Computed properties of Mg2Pb4I11Br (Pm)

Mg2Pb4I11Br was built from CaPb2Br6 (R-3m; itself a constructed crystal) by replacing Ca by Sr, then replacing 91.7% of the Br by I in an ordered pattern, then replacing Sr by Mg.

The geometry is from rVV10 (our DFT code, 420 eV cutoff) under symmetry constraints. Single-point runs followed with the hybrid HSE06 (our DFT code) and the hybrid DD-r2SCANH+SOC (our DFT code).

Computing times, on virtual CPUs of a shared AMD EPYC server
Method | k-points | One run
rVV10 (our DFT code) | 4×3×1 | 58 s on 2 CPUs
MGGAC (VASP) | 4×3×1 | not given
r2SCAN+rVV10 (our DFT code) | 4×3×1 | 28 s on 4 CPUs
HSE06 (our DFT code) | 3×2×1 | 84 s on 2 CPUs
DD-r2SCANH+SOC (our DFT code) | 3×2×1 | 3.6 min on 12 CPUs
One run is the wall time to compute the 18-atom cell from scratch, at fixed geometry with those k-points, plus any analysis of its bands, orbitals and charges, which differs between methods. One run of DD-r2SCANH+SOC (our DFT code) leaves out the run for its permittivity.

The formation energy's elemental references include the Br2 molecule and the I2 molecule. DD-r2SCANH is a dielectric-dependent global hybrid on r2SCAN, whose share of exact exchange is 1/ε∞. By the cell's electronic permittivity in r2SCAN, 1/ε∞ is 19.3%. The geometry comes from the rVV10 functional, which tends to make lattice constants too large, by up to about 3%.

Band gap (eV): rVV10 gives 2.18, HSE06 gives 3.09, DD-r2SCANH+SOC gives 2.72
Formation energy (eV/atom): rVV10 gives −1.130
Volume per atom (Å³): rVV10 gives 39.28
Bulk modulus (GPa): rVV10 gives 17

In rVV10 the gap is direct; the valence edge is mainly I p.

At 0 K, rVV10 finds no imaginary vibration at the zone centre.

The crystal is monoclinic (Pm). Its primitive cell in POSCAR format:
Mg2Pb4I11Br
1.0
-2.2126 -3.8323 0
-6.6004 3.8107 -0.0208
2.1485 -1.2404 -20.9578
Mg I Br Pb
2 11 1 4
Direct
0 0.9927 0.0041
0.5 0.5064 0.0035
0 0.9229 0.7688
0.5 0.4216 0.7692
0 0.074 0.2308
0.5 0.5822 0.2283
0 0.805 0.4235
0.5 0.3105 0.4218
0 0.1929 0.5755
0.5 0.6919 0.5762
0.5 0.1913 0.0793
0 0.3093 0.9277
0.5 0.8087 0.9261
0 0.6902 0.0681
0.5 0.0575 0.6721
0 0.5571 0.6729
0.5 0.9425 0.3278
0 0.4434 0.3242